Relaxed point defects in CdMgPtO4 (P4122)

Each is one defect in a periodic cell, named by the atoms that it adds and removes. Nearby atoms may have rearranged, and its site needn't be the most stable one. Unless it was free, the lattice is the bulk crystal's, which may come from another functional.

O in place of one Pt atom (Cd16Mg16O65Pt15, charge -4), loosely relaxed in r2SCAN:
112
Lattice="-12.432 0 0 0 -12.432 0 -6.216 -6.216 8.8124" pbc="T T T"
Mg -12.33 -10.856 0.001
Mg -6.186 -10.937 0.044
Mg -6.251 -4.69 0.001
O -1.532 -12.172 0.109
O -7.837 -6.01 0.11
O -1.622 -5.967 0.131
O -1.504 -9.478 0.18
O -7.813 -3.325 0.209
O -1.597 -3.286 0.153
O -7.465 -9.459 0.292
O -6.953 -12.687 0.376
Cd -4.97 -1.414 0.998
Cd -10.83 -7.829 1.056
Cd -4.709 -7.767 1.065
Cd -10.871 -1.724 1.222
O -2.828 -10.817 1.977
O -9.153 -4.666 2.006
O -12.649 -4.564 2.038
O -2.909 -4.612 2.006
O -12.612 -10.806 2.083
O -6.433 -4.656 2.07
Mg -13.927 -12.405 2.162
Mg -7.696 -12.427 2.181
O -6.328 -10.794 2.154
Pt -13.92 -9.276 2.185
Pt -7.677 -9.319 2.246
Mg -13.937 -6.177 2.191
Mg -7.734 -6.231 2.174
Pt -1.573 -3.062 2.183
O -2.952 -13.969 2.34
O -8.898 -10.864 2.329
O -12.607 -7.75 2.345
O -2.872 -7.753 2.32
O -6.384 -7.723 2.345
Pt -7.759 -3.147 2.253
O -12.67 -14.001 2.359
O -9.093 -7.796 2.393
O -6.383 -14.184 2.544
O -9.078 -14.037 2.458
Cd -10.775 -10.852 3.205
Cd -4.565 -10.899 3.299
Cd -10.916 -4.655 3.312
Cd -4.673 -4.633 3.326
O -14.011 -15.29 4.194
O -14.043 -12.584 4.235
O -14.004 -9.076 4.207
O -14.041 -6.381 4.242
O -7.84 -6.41 4.247
O -7.832 -15.363 4.284
O -7.783 -12.703 4.344
O -7.805 -9.054 4.291
Pt -9.329 -13.965 4.446
Mg -12.459 -13.894 4.418
Pt -3.118 -13.94 4.38
Mg -12.454 -7.689 4.414
Pt -9.347 -7.738 4.407
Mg -6.225 -7.708 4.364
Pt -3.119 -7.728 4.353
Mg -6.214 -13.97 4.491
O -10.843 -12.614 4.543
O -4.639 -9.102 4.542
O -4.646 -6.431 4.493
O -10.905 -15.295 4.581
O -4.621 -15.297 4.556
O -4.621 -12.62 4.556
O -10.895 -9.085 4.585
O -10.863 -6.393 4.55
Cd -7.815 -10.879 5.432
Cd -13.993 -10.845 5.497
Cd -7.747 -4.709 5.524
Cd -14.042 -4.62 5.566
O -15.775 -7.812 6.344
O -15.756 -13.982 6.409
O -9.567 -7.765 6.434
O -6.036 -7.832 6.378
O -12.27 -14.009 6.476
O -9.576 -13.97 6.471
O -6.027 -13.964 6.489
O -12.291 -7.806 6.464
O -15.862 -17.048 6.557
Pt -10.919 -15.516 6.608
Pt -4.689 -15.528 6.601
Mg -10.959 -12.409 6.605
Mg -4.725 -12.43 6.617
Pt -10.94 -9.291 6.604
Pt -4.708 -9.324 6.563
Mg -17.086 -6.172 6.61
Mg -10.967 -6.209 6.619
O -12.223 -17.041 6.731
O -6.02 -17.031 6.725
O -12.255 -10.816 6.746
O -6.048 -10.833 6.712
O -9.536 -17.032 6.751
O -15.773 -10.858 6.771
O -9.568 -10.834 6.782
Cd -7.748 -13.947 7.71
Cd -7.723 -7.703 7.688
Cd -14.06 -14.114 7.781
Cd -14.166 -7.594 7.785
O -10.666 -18.384 8.613
O -17.223 -15.657 8.564
O -10.791 -15.744 8.611
O -17.119 -9.57 8.586
O -10.894 -9.511 8.631
O -17.492 -6.322 8.571
O -17.08 -12.218 8.67
O -10.858 -12.193 8.665
Pt -9.238 -17.059 8.762
Pt -15.561 -10.898 8.798
Pt -9.354 -10.858 8.8
Mg -6.244 -10.915 8.776
O -15.963 -6.44 8.811

O in place of one Pt atom (Cd16Mg16O65Pt15, charge -6), loosely relaxed in r2SCAN:
112
Lattice="-12.432 0 0 0 -12.432 0 -6.216 -6.216 8.8124" pbc="T T T"
Mg -6.169 -10.897 0.015
Pt -3.085 -10.703 0.002
Pt -9.329 -4.702 -0.001
Mg -6.223 -4.674 0.03
Pt -3.108 -4.614 0.001
O -7.802 -6.023 0.127
O -1.595 -5.946 0.147
O -1.733 -12.063 0.171
O -7.609 -9.541 0.239
O -1.496 -9.383 0.213
O -7.788 -3.368 0.238
O -1.572 -3.266 0.165
O -9.259 -0.373 0.151
O -6.661 -0.324 0.261
Cd -10.828 -7.892 1.017
Cd -10.842 -1.447 1.038
Cd -4.884 -1.383 1.048
Cd -4.666 -7.686 1.115
Mg -7.981 -12.472 1.696
O -2.858 -10.726 2.031
O -9.149 -4.705 2.021
O -12.631 -4.558 2.05
O -2.892 -4.598 2.023
O -12.623 -10.79 2.089
O -6.413 -10.815 2.072
O -6.404 -4.675 2.095
Mg -13.934 -12.381 2.161
Pt -7.727 -9.332 2.205
Pt -13.9 -9.236 2.209
Mg -13.908 -6.152 2.206
Mg -7.729 -6.234 2.179
Pt -13.971 -3.045 2.191
O -8.96 -10.857 2.312
O -6.406 -7.748 2.306
O -2.833 -7.708 2.332
Pt -7.764 -3.167 2.28
O -12.634 -13.988 2.357
O -2.926 -13.954 2.353
O -9.119 -7.779 2.392
O -12.564 -7.722 2.361
O -6.401 -14.201 2.53
O -9.126 -14.099 2.498
Cd -4.674 -10.939 3.239
Cd -10.807 -10.846 3.237
Cd -10.897 -4.624 3.317
Cd -4.653 -4.643 3.372
O -13.991 -15.281 4.212
O -14.03 -12.57 4.235
O -13.959 -9.055 4.236
O -7.812 -9.057 4.239
O -7.814 -6.407 4.245
O -7.838 -15.364 4.311
Mg -6.206 -7.739 4.316
O -14.027 -6.367 4.262
Mg -12.439 -13.876 4.394
Pt -3.1 -13.934 4.389
O -7.795 -12.708 4.444
Mg -12.421 -7.656 4.424
Pt -9.328 -7.718 4.42
Pt -3.103 -7.733 4.366
Pt -9.329 -13.96 4.47
Mg -6.231 -13.94 4.467
O -4.587 -9.15 4.497
O -4.647 -6.468 4.478
O -10.915 -15.284 4.585
O -4.612 -15.278 4.555
O -10.839 -12.592 4.568
O -4.609 -12.617 4.556
O -10.871 -9.064 4.602
O -10.828 -6.356 4.589
Cd -7.791 -10.843 5.428
Cd -13.966 -10.835 5.501
Cd -7.786 -4.719 5.545
Cd -14.052 -4.616 5.601
O -6.066 -8.01 6.249
O -15.772 -7.856 6.344
O -15.737 -13.997 6.418
O -12.245 -7.79 6.447
O -6.004 -13.974 6.485
O -12.291 -13.949 6.461
O -9.595 -13.927 6.514
Pt -4.683 -9.387 6.531
O -9.506 -7.743 6.459
O -15.902 -4.667 6.524
Pt -10.948 -15.458 6.61
Pt -4.693 -15.548 6.594
Mg -4.7 -12.451 6.623
Mg -10.949 -12.373 6.615
Pt -10.895 -9.264 6.622
O -12.223 -17.01 6.721
O -6.027 -17.02 6.689
O -6.026 -10.891 6.706
Mg -10.941 -6.185 6.676
O -9.559 -16.949 6.79
O -15.721 -10.908 6.79
O -12.232 -10.779 6.764
O -9.537 -10.81 6.798
Mg -17.075 -6.25 6.799
Cd -7.736 -13.901 7.683
Cd -14.031 -14.107 7.798
Cd -14.073 -7.665 7.759
Cd -7.548 -7.594 7.767
O -18.124 -6.54 8.418
O -17.255 -15.741 8.556
O -10.896 -15.61 8.609
O -17.089 -9.584 8.57
O -10.86 -9.484 8.649
O -10.646 -18.279 8.66
O -17.069 -12.243 8.678
O -10.839 -12.157 8.673
Mg -6.214 -17.134 8.78
Mg -6.213 -10.897 8.781

O in place of one Pt atom (Cd16Mg16O65Pt15, charge -1, atomic moments summing to 0.9 μB), loosely relaxed in r2SCAN:
112
Lattice="-12.432 0 0 0 -12.432 0 -6.216 -6.216 8.8124" pbc="T T T"
O -1.568 -12.213 0.132
O -9.713 -11.57 0.075
O -7.824 -6.024 0.118
O -1.601 -6.005 0.14
O -7.542 -12.412 0.212
O -1.61 -9.516 0.186
O -7.787 -3.346 0.179
O -1.576 -3.321 0.167
O -7.53 -9.411 0.315
Cd -10.853 -7.809 1.07
Cd -4.676 -7.786 1.084
Cd -4.722 -1.526 1.086
Cd -10.877 -1.696 1.203
O -2.881 -10.851 2.011
O -9.117 -4.655 2.01
O -2.882 -4.639 2.013
O -12.635 -10.826 2.055
O -6.363 -10.833 2.099
O -12.631 -4.595 2.052
O -6.428 -4.637 2.058
Mg -13.944 -12.418 2.194
Mg -7.7 -12.43 2.18
Pt -13.961 -9.309 2.2
Pt -7.7 -9.339 2.22
Mg -13.926 -6.205 2.203
Mg -7.723 -6.229 2.188
Pt -13.976 -3.097 2.192
Pt -7.748 -3.124 2.204
O -12.656 -14.009 2.345
O -12.628 -7.799 2.344
O -6.404 -14.077 2.393
O -9.088 -14.001 2.391
O -2.904 -13.996 2.368
O -8.926 -10.798 2.356
O -9.088 -7.809 2.377
O -6.401 -7.807 2.355
O -2.885 -7.777 2.376
Cd -10.868 -10.867 3.262
Cd -4.621 -10.884 3.329
Cd -10.889 -4.675 3.312
Cd -4.66 -4.649 3.294
O -14.009 -15.317 4.209
O -7.804 -15.334 4.227
O -13.998 -9.093 4.225
O -7.802 -12.667 4.285
O -14.038 -12.622 4.259
O -7.772 -9.09 4.257
O -14.029 -6.402 4.268
O -7.816 -6.421 4.256
Pt -9.329 -13.964 4.409
Mg -6.214 -13.954 4.415
Pt -3.117 -13.966 4.394
Mg -12.451 -13.925 4.418
Pt -9.32 -7.757 4.397
Mg -12.43 -7.713 4.398
Mg -6.219 -7.715 4.404
Pt -3.105 -7.737 4.394
O -4.64 -15.315 4.542
O -10.842 -12.63 4.533
O -4.622 -12.638 4.546
O -10.83 -6.423 4.539
O -4.635 -6.434 4.487
O -10.878 -15.312 4.577
O -10.86 -9.104 4.582
O -4.643 -9.094 4.586
Cd -13.982 -10.877 5.505
Cd -7.777 -10.899 5.484
Cd -7.78 -4.674 5.499
Cd -14.026 -4.647 5.565
O -15.789 -14.016 6.414
O -9.554 -13.997 6.427
O -6.043 -14.003 6.445
O -15.77 -7.771 6.418
O -12.224 -7.825 6.444
O -9.545 -7.786 6.417
O -12.252 -14.029 6.476
O -6.001 -7.786 6.476
Mg -4.701 -6.174 6.523
O -15.887 -17.042 6.586
Pt -10.91 -15.536 6.603
Pt -4.726 -15.547 6.595
Mg -10.939 -12.436 6.605
Mg -4.73 -12.44 6.609
Pt -10.897 -9.326 6.598
Pt -4.688 -9.313 6.6
Mg -10.941 -6.218 6.605
O -6.044 -17.08 6.745
O -12.225 -17.05 6.732
O -12.228 -10.834 6.742
O -6.018 -10.822 6.737
O -9.55 -17.071 6.78
O -15.77 -10.859 6.778
O -9.545 -10.869 6.788
Cd -14.049 -14.051 7.719
Cd -7.75 -13.975 7.706
Cd -13.988 -7.771 7.691
Cd -7.773 -7.751 7.704
O -17.329 -15.628 8.541
O -10.803 -18.446 8.648
O -10.843 -15.772 8.617
O -17.084 -9.55 8.617
O -10.867 -9.543 8.624
O -17.085 -18.533 8.704
O -17.06 -12.222 8.67
O -10.837 -12.23 8.673
Mg -12.464 -17.158 8.808
Pt -9.318 -17.111 8.802
Mg -6.236 -17.054 8.799
Pt -15.544 -10.908 8.802
Mg -12.439 -10.936 8.804
Pt -9.328 -10.896 8.807
Mg -6.224 -10.934 8.799

O in place of one Pt atom (Cd16Mg16O65Pt15, charge -3, atomic moments summing to 0.9 μB), loosely relaxed in r2SCAN:
112
Lattice="-12.432 0 0 0 -12.432 0 -6.216 -6.216 8.8124" pbc="T T T"
Mg -6.17 -10.949 0.03
Mg -6.248 -4.688 0.004
O -1.523 -12.169 0.108
O -7.835 -6.012 0.113
O -1.621 -5.968 0.14
O -9.69 -0.1 0.069
O -1.508 -9.468 0.187
O -7.814 -3.326 0.211
O -1.597 -3.288 0.158
O -7.499 -9.476 0.273
O -6.954 -0.259 0.361
Cd -4.955 -1.419 1.005
Cd -10.854 -7.815 1.051
Cd -4.695 -7.762 1.081
Cd -10.872 -1.715 1.223
O -2.835 -10.816 1.983
O -9.15 -4.67 2.009
O -12.65 -4.56 2.048
O -2.909 -4.61 2.011
O -12.613 -10.802 2.074
O -6.342 -10.81 2.135
O -6.436 -4.664 2.076
Mg -7.685 -12.457 2.168
Mg -13.935 -12.403 2.167
Pt -13.926 -9.276 2.193
Pt -7.701 -9.349 2.207
Mg -13.938 -6.174 2.202
Mg -7.738 -6.24 2.174
Pt -1.576 -3.059 2.187
O -2.955 -13.967 2.342
O -8.918 -10.871 2.283
O -12.612 -7.753 2.35
O -6.409 -7.78 2.336
O -2.875 -7.755 2.344
Pt -7.758 -3.151 2.256
O -12.671 -13.995 2.355
O -9.103 -7.817 2.372
O -6.386 -14.179 2.538
O -9.081 -14.037 2.45
Cd -10.799 -10.862 3.223
Cd -4.578 -10.893 3.3
Cd -10.913 -4.658 3.315
Cd -4.671 -4.625 3.329
O -14.016 -15.287 4.197
O -14.048 -12.588 4.239
O -14.004 -9.076 4.218
O -7.837 -6.427 4.239
O -7.83 -15.355 4.284
O -7.797 -12.679 4.324
O -7.807 -9.086 4.253
O -14.041 -6.383 4.255
Pt -9.33 -13.962 4.442
Mg -12.461 -13.897 4.417
Pt -3.124 -13.942 4.381
Pt -9.345 -7.753 4.392
Mg -12.45 -7.693 4.416
Mg -6.233 -7.724 4.369
Pt -3.119 -7.726 4.368
Mg -6.222 -13.956 4.487
O -10.843 -12.614 4.543
O -10.849 -6.404 4.546
O -4.658 -6.441 4.475
O -10.897 -15.296 4.584
O -4.638 -15.29 4.563
O -4.627 -12.616 4.558
O -10.891 -9.096 4.58
O -4.641 -9.102 4.556
Cd -7.803 -10.88 5.467
Cd -13.992 -10.85 5.501
Cd -7.755 -4.713 5.507
Cd -14.015 -4.617 5.566
O -15.76 -13.989 6.411
O -15.785 -7.791 6.37
O -9.56 -7.776 6.417
O -6.04 -7.818 6.399
O -12.265 -14.01 6.478
O -9.572 -13.967 6.464
O -6.023 -13.973 6.497
O -12.278 -7.809 6.459
O -15.884 -4.617 6.486
Pt -10.913 -15.514 6.61
Pt -4.69 -15.532 6.598
Mg -10.958 -12.411 6.61
Mg -4.721 -12.425 6.619
Pt -10.933 -9.3 6.603
Pt -4.707 -9.315 6.577
Mg -10.951 -6.213 6.615
Mg -4.686 -6.169 6.57
O -12.213 -17.042 6.735
O -6.031 -17.031 6.729
O -12.252 -10.818 6.749
O -6.039 -10.826 6.725
O -9.53 -17.03 6.755
O -15.774 -10.849 6.776
O -9.566 -10.842 6.787
Cd -7.755 -13.941 7.712
Cd -7.752 -7.709 7.696
Cd -14.05 -14.091 7.766
Cd -14.138 -7.614 7.767
O -10.658 -18.388 8.611
O -17.218 -15.655 8.552
O -10.795 -15.741 8.618
O -17.108 -9.557 8.599
O -10.892 -9.511 8.629
O -17.392 -6.271 8.585
O -17.08 -12.212 8.67
O -10.857 -12.197 8.675
Mg -18.564 -17.061 8.81
Pt -9.237 -17.055 8.767
Pt -15.558 -10.897 8.802
Pt -9.353 -10.859 8.806
Mg -6.241 -10.911 8.789

O in place of one Pt atom (Cd16Mg16O65Pt15, charge -5, atomic moments summing to 0.9 μB), loosely relaxed in r2SCAN:
112
Lattice="-12.432 0 0 0 -12.432 0 -6.216 -6.216 8.8124" pbc="T T T"
Mg -6.209 -10.889 0.008
Pt -3.095 -10.765 0.007
Mg -6.222 -4.678 0.021
Pt -3.106 -4.619 0.002
O -7.806 -6.014 0.12
O -1.597 -5.952 0.146
O -1.699 -12.105 0.175
O -7.593 -9.502 0.245
O -1.536 -9.437 0.209
O -7.786 -3.358 0.229
O -1.567 -3.27 0.166
O -9.15 -0.351 0.168
O -6.794 -0.291 0.273
Cd -10.821 -7.876 1.03
Cd -4.899 -1.402 1.047
Cd -4.674 -7.708 1.098
Cd -10.804 -1.461 1.059
Mg -7.878 -12.455 1.916
O -2.862 -10.764 2.031
O -9.138 -4.69 2.02
O -2.892 -4.6 2.021
O -12.627 -10.798 2.092
O -6.411 -10.817 2.088
O -6.409 -4.65 2.089
O -12.632 -4.564 2.054
Mg -13.927 -12.396 2.176
Pt -13.915 -9.256 2.208
Pt -7.725 -9.323 2.208
Mg -13.914 -6.161 2.206
Mg -7.723 -6.23 2.175
Pt -13.97 -3.05 2.192
O -8.974 -10.839 2.29
O -6.398 -7.746 2.311
O -2.847 -7.723 2.338
Pt -7.766 -3.154 2.269
O -12.625 -13.998 2.354
O -2.928 -13.961 2.352
O -9.108 -7.776 2.391
O -12.581 -7.741 2.352
O -6.426 -14.151 2.51
O -9.134 -14.09 2.497
Cd -10.808 -10.843 3.246
Cd -4.667 -10.922 3.256
Cd -10.896 -4.626 3.314
Cd -4.65 -4.642 3.363
O -14.001 -15.284 4.211
O -14.032 -12.583 4.244
O -13.965 -9.06 4.234
O -7.806 -9.066 4.248
O -7.81 -6.408 4.242
O -7.834 -15.353 4.297
O -7.811 -12.684 4.345
Mg -6.21 -7.739 4.317
O -14.026 -6.372 4.265
Mg -12.442 -13.889 4.402
Pt -3.111 -13.936 4.387
Mg -12.416 -7.663 4.412
Pt -9.319 -7.722 4.42
Pt -3.103 -7.731 4.367
O -4.632 -15.274 4.541
Pt -9.334 -13.96 4.467
Mg -6.236 -13.933 4.462
O -4.597 -9.136 4.512
O -4.646 -6.461 4.478
O -10.906 -15.291 4.599
O -10.843 -12.6 4.566
O -4.618 -12.615 4.553
O -10.862 -9.066 4.602
O -10.822 -6.363 4.576
Cd -7.791 -10.864 5.432
Cd -13.967 -10.845 5.5
Cd -7.808 -4.71 5.525
Cd -14.064 -4.615 5.602
O -6.05 -7.953 6.267
O -15.776 -7.831 6.35
O -15.761 -13.995 6.412
O -12.227 -7.788 6.443
O -12.282 -13.964 6.471
O -6.032 -13.956 6.475
O -9.584 -13.94 6.506
Pt -4.685 -9.363 6.543
O -9.492 -7.75 6.458
O -15.921 -4.649 6.52
Pt -10.943 -15.475 6.619
Pt -4.72 -15.535 6.584
Mg -10.948 -12.382 6.616
Mg -4.712 -12.441 6.621
Pt -10.884 -9.268 6.619
O -12.227 -17.019 6.722
O -6.059 -17.011 6.685
O -6.027 -10.865 6.712
Mg -17.125 -6.22 6.687
Mg -10.928 -6.187 6.65
O -9.563 -16.981 6.798
O -15.734 -10.887 6.787
O -12.229 -10.779 6.759
O -9.536 -10.818 6.797
Cd -7.738 -13.929 7.713
Cd -14.042 -7.723 7.707
Cd -14.049 -14.093 7.779
Cd -7.504 -7.605 7.788
O -17.956 -6.482 8.448
O -17.288 -15.7 8.544
O -10.878 -15.659 8.621
O -17.086 -9.565 8.581
O -10.86 -9.487 8.647
O -10.695 -18.329 8.651
O -17.067 -12.23 8.679
O -10.836 -12.162 8.675
Mg -18.628 -17.123 8.789
Pt -15.545 -10.909 8.81
Mg -6.213 -10.896 8.788

O in place of one Pt atom (Cd16Mg16O65Pt15, charge +1, atomic moments summing to 0.9 μB), loosely relaxed in r2SCAN:
112
Lattice="-12.432 0 0 0 -12.432 0 -6.216 -6.216 8.8124" pbc="T T T"
O -9.319 -11.522 0.011
Mg -6.224 -10.855 0.006
Pt -3.108 -10.899 0
Mg -6.22 -4.705 0.01
Pt -3.106 -4.672 -0.001
O -1.565 -12.21 0.126
O -7.82 -6.009 0.138
O -1.595 -5.999 0.125
O -8.112 -12.334 0.16
O -1.592 -9.539 0.173
O -7.793 -3.323 0.196
O -1.569 -3.318 0.166
O -7.588 -9.407 0.309
Cd -10.834 -7.794 1.077
Cd -4.663 -7.755 1.101
Cd -4.68 -1.539 1.112
Cd -10.876 -1.653 1.171
O -2.878 -10.851 2.017
O -12.615 -10.838 2.043
O -12.625 -4.594 2.049
O -9.111 -4.641 2.022
O -2.872 -4.631 2.014
O -6.422 -10.882 2.053
O -6.429 -4.605 2.072
Mg -13.936 -12.418 2.193
Pt -13.944 -9.319 2.189
Pt -7.732 -9.344 2.214
Mg -13.912 -6.21 2.186
Mg -7.718 -6.212 2.206
Pt -13.961 -3.092 2.188
Pt -7.759 -3.101 2.214
O -12.64 -14.006 2.335
O -6.458 -13.999 2.33
Mg -7.772 -12.407 2.288
O -12.607 -7.814 2.325
O -6.419 -7.838 2.344
O -9.115 -13.996 2.422
O -2.89 -13.992 2.373
O -8.984 -10.78 2.352
O -9.083 -7.803 2.395
O -2.863 -7.79 2.356
Cd -10.898 -10.859 3.316
Cd -4.652 -10.894 3.294
Cd -10.886 -4.669 3.31
Cd -4.649 -4.651 3.289
O -14 -15.304 4.2
O -7.803 -15.323 4.237
O -13.986 -9.104 4.212
O -7.781 -9.096 4.243
O -7.823 -12.655 4.333
O -14.038 -12.63 4.257
O -14.018 -6.423 4.252
O -7.804 -6.421 4.27
Pt -9.338 -13.963 4.438
Pt -3.114 -13.963 4.392
Mg -12.448 -13.928 4.417
Mg -6.221 -13.938 4.4
Pt -3.096 -7.754 4.369
Mg -12.419 -7.711 4.39
Pt -9.317 -7.743 4.416
Mg -6.212 -7.721 4.41
O -4.628 -12.639 4.539
O -4.616 -6.444 4.467
O -10.872 -15.318 4.597
O -4.657 -15.308 4.56
O -10.846 -12.637 4.558
O -10.862 -9.087 4.607
O -4.635 -9.111 4.568
O -10.822 -6.416 4.553
Cd -13.981 -10.885 5.497
Cd -7.778 -10.869 5.526
Cd -7.774 -4.673 5.516
Cd -13.962 -4.647 5.487
O -15.782 -14.019 6.412
O -15.752 -7.779 6.385
O -9.54 -7.776 6.435
O -15.878 -4.563 6.438
O -12.253 -14.03 6.485
O -9.563 -14 6.451
O -6.018 -14.045 6.46
O -12.218 -7.789 6.473
O -5.976 -7.779 6.478
Mg -4.655 -6.186 6.512
Pt -4.701 -15.559 6.599
Pt -10.914 -15.53 6.622
Mg -10.951 -12.424 6.625
Mg -4.717 -12.43 6.602
Pt -10.901 -9.309 6.621
Pt -4.674 -9.314 6.59
Mg -10.927 -6.199 6.619
O -6.003 -10.822 6.737
O -9.552 -17.063 6.793
O -6.009 -17.098 6.756
O -12.245 -17.048 6.768
O -15.756 -10.855 6.785
O -12.239 -10.809 6.759
O -9.559 -10.846 6.795
Cd -13.99 -7.87 7.63
Cd -14.035 -14.014 7.729
Cd -7.76 -13.976 7.713
Cd -7.751 -7.754 7.7
O -17.279 -15.622 8.508
O -10.838 -15.749 8.637
O -17.069 -9.537 8.608
O -10.86 -9.533 8.642
O -10.865 -18.428 8.685
O -17.045 -12.222 8.67
O -10.839 -12.213 8.686
O -16.746 -6.11 8.652
Mg -18.635 -17.07 8.803
Pt -15.542 -10.902 8.81
Mg -6.212 -10.923 8.798

Mg in place of one O atom (Cd16Mg17O63Pt16, charge +2), loosely relaxed in r2SCAN:
112
Lattice="-12.432 0 0 0 -12.432 0 -6.216 -6.216 8.8124" pbc="T T T"
O -7.77 -12.201 0.071
O -1.6 -12.21 0.066
Pt -9.271 -10.827 0.066
O -7.74 -9.516 0.09
O -1.606 -9.525 0.138
O -7.788 -6.015 0.14
O -1.605 -5.996 0.143
Mg -12.404 -4.705 0.11
Pt -9.31 -4.686 0.078
O -7.75 -3.336 0.176
O -1.578 -3.329 0.18
Cd -4.612 -1.553 1.017
Cd -10.924 -7.8 1.137
Cd -4.71 -7.774 1.075
Cd -10.866 -1.478 1.11
O -6.404 -10.872 1.935
O -2.945 -10.858 1.949
Mg -7.527 -12.528 2.018
O -12.702 -10.811 1.983
O -2.911 -4.618 1.999
Mg -1.566 -12.448 2.089
Pt -7.819 -9.436 2.06
Pt -1.607 -9.31 2.144
O -12.665 -4.62 2.125
O -9.035 -4.641 2.074
O -6.384 -4.642 2.076
Mg -7.683 -6.27 2.199
Mg -13.987 -6.21 2.207
Pt -13.976 -3.095 2.2
Pt -7.684 -3.112 2.199
O -6.318 -14.057 2.345
O -12.646 -14.004 2.324
O -9.017 -13.963 2.318
O -12.701 -7.816 2.324
O -9.095 -7.839 2.324
O -2.895 -13.985 2.373
O -6.41 -7.901 2.382
O -2.947 -7.781 2.391
Cd -4.71 -10.852 3.261
Cd -10.859 -4.681 3.286
Cd -4.642 -4.675 3.344
Mg -9.39 -10.896 3.741
Cd -12.17 -10.949 3.991
O -7.923 -12.373 4.095
O -7.92 -9.344 4.148
O -14.007 -15.294 4.214
O -7.744 -15.261 4.214
O -13.971 -12.558 4.246
O -14.01 -9.152 4.195
Mg -12.41 -13.99 4.347
Pt -9.256 -13.907 4.327
Pt -9.304 -7.822 4.34
O -7.812 -6.49 4.265
O -14.066 -6.427 4.266
Pt -15.518 -13.917 4.401
Mg -6.141 -13.914 4.391
O -10.642 -12.427 4.413
Mg -6.209 -7.777 4.409
Pt -3.129 -7.766 4.418
Mg -12.459 -7.689 4.353
O -10.761 -15.274 4.5
O -10.721 -9.324 4.475
O -10.798 -6.484 4.468
O -4.592 -15.283 4.576
O -4.591 -12.57 4.578
O -4.628 -6.448 4.556
O -4.646 -9.148 4.652
Cd -7.722 -4.677 5.447
Cd -14.006 -4.655 5.493
Cd -14.261 -10.856 5.625
Cd -7.567 -10.904 5.738
O -9.493 -13.969 6.349
O -15.723 -13.979 6.423
O -12.168 -13.999 6.362
O -12.203 -7.871 6.373
O -15.753 -7.792 6.444
O -9.523 -7.847 6.368
Pt -10.847 -15.523 6.521
O -6.006 -13.998 6.454
O -12.215 -10.883 6.512
Pt -10.866 -9.369 6.531
O -6.01 -7.819 6.48
Mg -10.89 -6.236 6.525
O -12.173 -17.041 6.63
Pt -4.656 -15.523 6.6
Mg -10.868 -12.457 6.589
Mg -4.694 -6.202 6.635
O -9.514 -17.069 6.71
O -5.995 -17.023 6.721
Mg -17.126 -12.468 6.697
Pt -17.107 -9.306 6.689
O -15.774 -17.066 6.753
O -9.505 -10.888 6.75
O -15.835 -10.875 6.916
O -5.926 -10.847 6.91
Cd -13.91 -13.931 7.642
Cd -7.757 -13.961 7.703
Cd -13.939 -7.767 7.673
Cd -7.776 -7.774 7.699
O -10.851 -15.739 8.538
O -10.887 -9.549 8.545
O -10.819 -18.461 8.574
O -17.051 -15.732 8.618
O -10.843 -12.228 8.624
O -17.012 -18.385 8.704
Mg -12.392 -17.136 8.689
Pt -9.331 -17.108 8.733
O -17.049 -9.523 8.719
Mg -6.192 -17.119 8.774
O -17.037 -12.225 8.78
Mg -12.42 -10.94 8.809
Pt -9.327 -10.895 8.793
